Relaxed crystal structures

Li3Mn2O5 (C2/m), relaxed in r2SCAN+U:
{"group": "C2/m", "cell": {"a": 5.172, "b": 14.101, "c": 5.132, "beta": 112.69}, "sites": [["Li", "2a", 0, 0, 0], ["Li", "2d", 0, 0.5, 0.5], ["Li", "4g", 0, 0.1975, 0], ["Li", "4g", 0, 0.4034, 0], ["Mn", "4h", 0, 0.0994, 0.5], ["Mn", "4h", 0, 0.3011, 0.5], ["O", "4i", 0.2196, 0, 0.7352], ["O", "8j", 0.2243, 0.1972, 0.7363], ["O", "8j", 0.2386, 0.1047, 0.289]]}

Mn2O3(OH) (P21), relaxed in r2SCAN+U:
{"group": "P2_1", "cell": {"a": 4.376, "b": 4.771, "c": 5.883, "beta": 90.16}, "sites": [["Mn", "2a", 0.7323, 0, 0.8669], ["Mn", "2a", 0.7461, 0.014, 0.3842], ["O", "2a", -0.0059, 0.3534, 0.8761], ["O", "2a", 0.493, 0.6594, 0.8774], ["O", "2a", 0.0378, 0.3456, 0.3715], ["O", "2a", 0.4776, 0.6763, 0.3726], ["H", "2a", 0.8095, 0.4798, 0.8744]]}

MgMn2O4 (I41/a), relaxed in r2SCAN+U:
{"group": "I4_1/a", "origin": 2, "cell": {"a": 6.097, "c": 8.14}, "sites": [["Mn", "8c", 0, 0, 0], ["Mg", "4b", 0, 0.25, 0.625], ["O", "16f", 0.0295, 0.0145, 0.2342]]}

MnTiO4 (I41md), relaxed in PBE+U:
{"group": "I4_1md", "cell": {"a": 6.441, "c": 5.9}, "sites": [["Mn", "4a", 0, 0, 0], ["Ti", "4a", 0, 0, 0.496], ["O", "8b", 0, 0.3032, -0.0031], ["O", "8b", 0, 0.3074, 0.4917]]}

BeMnO2 (I-42d), relaxed in PBE+U:
{"group": "I-42d", "cell": {"a": 4.451, "c": 7.917}, "sites": [["Mn", "4a", 0, 0, 0], ["Be", "4b", 0, 0, 0.5], ["O", "8d", 0.3264, 0.25, 0.125]]}

Li2MnCrO4 (C2/c), relaxed in PBE+U:
{"group": "C2/c", "cell": {"a": 8.158, "b": 8.259, "c": 6.073, "beta": 133.36}, "sites": [["Mn", "4a", 0, 0, 0], ["Cr", "4d", 0.25, 0.25, 0.5], ["Li", "4b", 0, 0.5, 0], ["Li", "4c", 0.25, 0.25, 0], ["O", "8f", 0.2445, 0.0067, 0.5146], ["O", "8f", 0.0167, 0.2395, 0.0389]]}

Li2MnFeO4 (C2/c), relaxed in PBE+U:
{"group": "C2/c", "cell": {"a": 8.26, "b": 8.267, "c": 6.106, "beta": 133.04}, "sites": [["Mn", "4a", 0, 0, 0], ["Fe", "4d", 0.25, 0.25, 0.5], ["Li", "4b", 0, 0.5, 0], ["Li", "4c", 0.25, 0.25, 0], ["O", "8f", 0.2427, 0.0055, 0.5148], ["O", "8f", 0.0126, 0.2389, 0.0296]]}

LiMgMn2O4 (C2/c), relaxed in PBE+U:
{"group": "C2/c", "cell": {"a": 8.584, "b": 8.501, "c": 6.229, "beta": 134.31}, "sites": [["Mn", "4a", 0, 0, 0], ["Mn", "4d", 0.25, 0.25, 0.5], ["Li", "4b", 0, 0.5, 0], ["Mg", "4c", 0.25, 0.25, 0], ["O", "8f", 0.2417, 0.9959, 0.5262], ["O", "8f", -0.0026, 0.2339, -0.0153]]}
